Relaxed structures from a DFT study of the coincidence interface of Mo(110) with O-terminated α-quartz SiO2(0001)

They can include metastable forms and reference structures, such as a clean host or a free molecule. Learned potentials proposed many of the starting structures, and made any amorphous part.

A slab (Mo102O72Si30), relaxed in r2SCAN with the first 35 atoms held:
204
Lattice="-5.4572 7.7176 0 -11.8239 -5.1451 0 0 0 35.4416" pbc="T T F"
Si -12.531 -2.792 15.048
Si -7.523 -2.19 15.163
Si -14.877 1.474 15.177
Si -10.098 1.715 15.176
Si -5.642 1.716 15.189
Si -8.305 5.784 15.161
O -11.284 -2.182 15.859
O -13.486 1.748 15.999
O -7.02 1.66 16.047
O -8.462 -3.114 16.133
O -1.855 1.931 16.134
O -9.639 5.588 16.052
O -6.837 -1.116 16.188
O -10.925 0.723 16.179
O -9.459 2.805 16.214
O -16.039 1.476 16.349
O -4.506 1.902 16.335
O -7.241 6.363 16.315
Mo -13.236 3.101 17.632
Mo -7.103 0.399 17.692
Mo -1.542 0.508 17.727
Mo -12.432 0.595 17.662
Mo -7.851 2.903 17.657
Mo -11.426 -2.147 17.811
Mo -5.852 -2.062 17.79
Mo -5.995 5.547 17.831
Mo -8.857 -2.113 17.947
Mo -9.684 0.321 17.904
Mo -16.141 3.01 17.937
Mo -5.123 3.145 17.948
Mo -2.332 3.076 17.88
Mo -10.657 3.222 17.899
Mo -8.697 5.745 17.896
Mo -15.092 0.41 17.972
Mo -4.177 0.569 17.967
O -3.772 0.782 6.277
O -6.475 4.817 6.281
O -13.538 0.18 6.418
O -8.899 0.356 6.395
O -11.535 4.209 6.391
O -10.875 -3.693 6.518
O -2.869 1.72 7.236
O -8.017 1.349 7.316
O -5.513 5.654 7.272
O -10.713 5.189 7.379
O -12.566 0.94 7.461
O -9.952 -2.873 7.557
Si -3.633 0.42 7.844
Si -6.304 4.34 7.815
Si -13.417 -0.365 7.934
Si -10.745 -4.209 8.044
Si -8.727 0.044 7.971
Si -11.467 3.877 7.971
O -5.496 3.035 8.246
O -12.72 -1.735 8.343
O -2.754 -0.786 8.398
O -7.804 -1.119 8.549
O -15.409 2.197 8.465
O -10.57 2.722 8.597
O -4.843 0.619 8.894
O -7.471 4.506 8.913
O -14.564 -0.172 9.048
O -9.927 0.245 9.04
O -12.736 4.079 8.959
O -11.913 -4.036 9.148
Si -5.532 1.968 9.451
Si -8.183 5.806 9.545
Si -12.622 -2.671 9.652
Si -7.762 -2.266 9.673
Si -15.293 1.127 9.661
Si -10.473 1.598 9.74
O -7.028 1.665 9.968
O -9.663 5.392 10.03
O -4.891 5.758 10.234
O -2.209 2.08 10.333
O -9.194 -2.449 10.39
O -11.901 1.325 10.431
O -4.736 2.528 10.746
O -11.74 -1.907 10.769
O -6.682 -1.875 10.807
O -7.354 6.33 10.842
O -14.441 1.785 10.867
O -9.435 2.073 10.886
Si -5.158 -2.008 11.292
Si -7.894 1.879 11.315
Si -10.303 -2.017 11.488
Si -3.298 2.482 11.466
Si -5.865 6.191 11.456
Si -12.989 1.707 11.564
O -4.721 -0.62 11.963
O -17.13 2.428 12.045
O -2.995 3.934 12.101
O -9.988 -0.613 12.232
O -7.69 0.562 12.233
O -7.46 3.171 12.169
O -12.671 3.136 12.261
O -10.455 4.511 12.366
O -10.342 -3.14 12.628
O -12.996 0.564 12.702
O -3.306 1.415 12.685
O -5.854 5.135 12.68
Si -10.966 -4.474 13.237
Si -8.75 -0.188 13.194
Si -4.072 0.106 13.237
Si -13.927 -0.603 13.305
Si -11.496 3.652 13.252
Si -6.677 3.926 13.354
O -13.015 -1.764 13.917
O -8.202 -1.532 13.871
O -10.863 2.345 13.922
O -3.001 -0.822 14.002
O -15.198 2.507 13.992
O -5.659 2.971 14.158
O -12.114 -4.173 14.321
O -5.271 0.437 14.281
O -9.022 0.787 14.432
O -14.847 0.003 14.491
O -11.897 4.548 14.511
O -7.743 4.456 14.455
Mo -11.514 1.795 19.937
Mo -12.398 -3.368 20.045
Mo -9.652 -3.39 20.022
Mo -13.251 -0.81 20.024
Mo -10.595 -0.78 20.04
Mo -7.819 -0.828 20.045
Mo -5.131 -0.788 20.004
Mo -14.178 1.764 19.993
Mo -8.725 1.767 19.952
Mo -6.048 1.793 19.999
Mo -3.267 1.771 20.021
Mo -9.641 4.333 20.009
Mo -12.403 4.379 20.046
Mo -6.947 4.355 20.005
Mo -5.144 6.931 20.004
Mo -2.357 -0.797 20.079
Mo -4.182 4.351 20.058
Mo -6.009 -2.097 22.248
Mo -9.672 0.495 22.234
Mo -6.935 0.485 22.249
Mo -13.285 3.057 22.247
Mo -10.551 3.054 22.237
Mo -7.841 3.054 22.247
Mo -11.468 -2.099 22.27
Mo -8.754 -2.075 22.256
Mo -15.112 0.491 22.254
Mo -12.381 0.495 22.253
Mo -4.211 0.492 22.266
Mo -1.475 0.485 22.257
Mo -5.113 3.049 22.261
Mo -16.016 3.052 22.265
Mo -2.375 3.066 22.273
Mo -8.753 5.638 22.258
Mo -6.013 5.619 22.273
Mo -12.381 -3.371 24.492
Mo -9.649 -3.376 24.491
Mo -13.294 -0.802 24.484
Mo -10.56 -0.795 24.486
Mo -7.835 -0.798 24.476
Mo -5.109 -0.799 24.488
Mo -2.381 -0.801 24.493
Mo -14.201 1.769 24.489
Mo -11.475 1.77 24.482
Mo -8.743 1.778 24.481
Mo -6.021 1.777 24.486
Mo -3.29 1.769 24.493
Mo -12.385 4.343 24.476
Mo -9.659 4.341 24.485
Mo -6.929 4.349 24.482
Mo -4.197 4.345 24.499
Mo -5.106 6.921 24.492
Mo -11.475 -2.087 26.73
Mo -8.745 -2.089 26.727
Mo -6.018 -2.084 26.726
Mo -15.111 0.485 26.729
Mo -12.381 0.489 26.729
Mo -9.658 0.484 26.726
Mo -6.928 0.487 26.73
Mo -4.202 0.488 26.731
Mo -1.47 0.486 26.736
Mo -16.02 3.057 26.733
Mo -13.291 3.057 26.73
Mo -10.564 3.062 26.726
Mo -7.839 3.055 26.728
Mo -5.11 3.061 26.729
Mo -2.379 3.06 26.735
Mo -8.745 5.632 26.731
Mo -6.018 5.629 26.733
Mo -12.383 -3.372 28.855
Mo -9.65 -3.369 28.854
Mo -13.294 -0.801 28.855
Mo -10.562 -0.796 28.852
Mo -7.837 -0.799 28.853
Mo -5.111 -0.802 28.855
Mo -2.381 -0.799 28.853
Mo -14.199 1.774 28.856
Mo -11.476 1.771 28.853
Mo -8.743 1.775 28.854
Mo -6.021 1.77 28.856
Mo -3.293 1.774 28.858
Mo -12.381 4.347 28.854
Mo -9.657 4.343 28.852
Mo -6.926 4.347 28.856
Mo -4.199 4.345 28.858
Mo -5.103 6.917 28.857

A slab (Mo102O72Si30), relaxed in r2SCAN with the first 35 atoms held:
204
Lattice="-5.4572 7.7176 0 -11.8239 -5.1451 0 0 0 35.2922" pbc="T T F"
Si -12.531 -2.792 14.898
Si -7.523 -2.19 15.014
Si -14.877 1.474 15.028
Si -10.098 1.715 15.026
Si -5.642 1.716 15.04
Si -8.305 5.784 15.012
O -11.284 -2.182 15.709
O -13.486 1.748 15.85
O -7.02 1.66 15.897
O -9.639 5.588 15.902
O -8.462 -3.114 15.983
O -6.837 -1.116 16.038
O -10.925 0.723 16.03
O -1.855 1.931 15.985
O -9.459 2.805 16.065
O -16.039 1.476 16.2
O -4.506 1.902 16.185
O -7.241 6.363 16.166
Mo -7.103 0.399 17.542
Mo -12.432 0.595 17.513
Mo -7.851 2.903 17.508
Mo -13.236 3.101 17.483
Mo -5.852 -2.062 17.641
Mo -1.542 0.508 17.577
Mo -11.426 -2.147 17.662
Mo -2.332 3.076 17.73
Mo -10.657 3.222 17.75
Mo -5.995 5.547 17.681
Mo -8.697 5.745 17.747
Mo -8.857 -2.113 17.798
Mo -9.684 0.321 17.754
Mo -15.092 0.41 17.823
Mo -4.177 0.569 17.818
Mo -16.141 3.01 17.788
Mo -5.123 3.145 17.798
O -3.764 0.786 6.129
O -6.483 4.809 6.126
O -8.894 0.354 6.244
O -11.53 4.198 6.238
O -13.529 0.19 6.267
O -10.87 -3.683 6.367
O -2.864 1.723 7.093
O -5.521 5.649 7.116
O -8.012 1.35 7.163
O -10.713 5.186 7.221
O -12.563 0.953 7.314
O -9.949 -2.865 7.408
Si -3.63 0.421 7.695
Si -6.309 4.336 7.661
Si -13.414 -0.353 7.784
Si -8.722 0.047 7.821
Si -11.465 3.875 7.82
Si -10.745 -4.199 7.893
O -5.498 3.034 8.094
O -12.714 -1.72 8.197
O -2.753 -0.787 8.249
O -15.413 2.205 8.316
O -7.801 -1.118 8.399
O -10.566 2.726 8.454
O -4.843 0.618 8.742
O -12.735 4.08 8.806
O -7.475 4.503 8.761
O -14.567 -0.166 8.893
O -9.922 0.249 8.89
O -11.916 -4.027 8.994
Si -5.533 1.967 9.3
Si -8.184 5.804 9.394
Si -12.623 -2.663 9.501
Si -7.762 -2.267 9.522
Si -15.296 1.132 9.509
Si -10.47 1.599 9.592
O -7.029 1.663 9.817
O -9.665 5.393 9.878
O -4.892 5.76 10.084
O -9.196 -2.449 10.235
O -2.212 2.087 10.178
O -11.9 1.324 10.281
O -11.741 -1.906 10.623
O -4.738 2.527 10.595
O -6.684 -1.88 10.66
O -14.442 1.786 10.716
O -9.434 2.071 10.742
O -7.355 6.324 10.693
Si -5.159 -2.011 11.142
Si -7.891 1.879 11.167
Si -10.302 -2.016 11.337
Si -3.299 2.483 11.314
Si -5.865 6.191 11.308
Si -12.989 1.707 11.413
O -4.722 -0.623 11.815
O -17.131 2.43 11.894
O -7.453 3.172 12.015
O -2.998 3.933 11.953
O -9.984 -0.613 12.081
O -7.685 0.563 12.086
O -12.671 3.135 12.11
O -10.453 4.507 12.215
O -10.339 -3.14 12.477
O -12.998 0.563 12.55
O -3.304 1.413 12.53
O -5.852 5.138 12.534
Si -8.748 -0.187 13.044
Si -10.966 -4.474 13.086
Si -4.072 0.106 13.086
Si -11.496 3.651 13.101
Si -13.928 -0.604 13.155
Si -6.675 3.927 13.205
O -8.206 -1.53 13.725
O -13.016 -1.763 13.769
O -10.869 2.344 13.776
O -15.199 2.505 13.841
O -3.001 -0.821 13.853
O -5.659 2.973 14.01
O -5.271 0.439 14.13
O -12.113 -4.172 14.171
O -14.846 0.003 14.342
O -9.021 0.792 14.279
O -7.743 4.457 14.303
O -11.896 4.552 14.358
Mo -14.178 1.764 19.843
Mo -11.514 1.795 19.788
Mo -8.725 1.767 19.803
Mo -6.048 1.793 19.85
Mo -12.398 -3.368 19.896
Mo -9.652 -3.39 19.873
Mo -13.251 -0.81 19.874
Mo -10.595 -0.78 19.89
Mo -7.819 -0.828 19.895
Mo -5.131 -0.788 19.854
Mo -2.357 -0.797 19.93
Mo -3.267 1.771 19.871
Mo -9.641 4.333 19.86
Mo -12.403 4.379 19.897
Mo -6.947 4.355 19.856
Mo -4.182 4.351 19.909
Mo -5.143 6.931 19.854
Mo -11.468 -2.099 22.12
Mo -8.754 -2.075 22.107
Mo -6.009 -2.097 22.099
Mo -15.112 0.491 22.104
Mo -12.381 0.495 22.104
Mo -9.672 0.495 22.084
Mo -6.935 0.485 22.1
Mo -4.211 0.492 22.116
Mo -1.475 0.485 22.108
Mo -5.113 3.049 22.111
Mo -16.016 3.052 22.116
Mo -13.285 3.057 22.098
Mo -10.551 3.054 22.088
Mo -7.841 3.054 22.098
Mo -2.375 3.066 22.124
Mo -8.753 5.638 22.109
Mo -6.013 5.619 22.123
Mo -12.381 -3.371 24.343
Mo -9.649 -3.376 24.342
Mo -13.294 -0.802 24.335
Mo -10.56 -0.795 24.337
Mo -7.835 -0.798 24.326
Mo -5.109 -0.799 24.339
Mo -2.381 -0.801 24.344
Mo -14.201 1.769 24.34
Mo -11.475 1.77 24.332
Mo -8.743 1.778 24.331
Mo -6.021 1.777 24.337
Mo -3.29 1.769 24.343
Mo -12.385 4.343 24.326
Mo -9.659 4.341 24.336
Mo -6.929 4.349 24.333
Mo -4.197 4.345 24.349
Mo -5.106 6.921 24.342
Mo -11.475 -2.087 26.581
Mo -8.745 -2.089 26.578
Mo -6.018 -2.084 26.577
Mo -15.111 0.485 26.579
Mo -12.381 0.489 26.579
Mo -9.658 0.484 26.576
Mo -6.928 0.487 26.581
Mo -4.202 0.488 26.581
Mo -1.47 0.486 26.587
Mo -16.02 3.057 26.584
Mo -13.291 3.057 26.581
Mo -10.564 3.062 26.577
Mo -7.839 3.055 26.579
Mo -5.11 3.061 26.58
Mo -2.379 3.06 26.586
Mo -8.745 5.632 26.582
Mo -6.018 5.629 26.584
Mo -12.383 -3.372 28.706
Mo -9.65 -3.369 28.704
Mo -13.294 -0.801 28.706
Mo -10.562 -0.796 28.703
Mo -7.837 -0.799 28.703
Mo -5.111 -0.802 28.706
Mo -2.381 -0.799 28.703
Mo -14.198 1.774 28.707
Mo -11.476 1.771 28.704
Mo -8.743 1.775 28.704
Mo -6.021 1.77 28.706
Mo -3.293 1.774 28.708
Mo -12.381 4.347 28.705
Mo -9.657 4.343 28.702
Mo -6.926 4.347 28.707
Mo -4.199 4.345 28.709
Mo -5.103 6.917 28.707
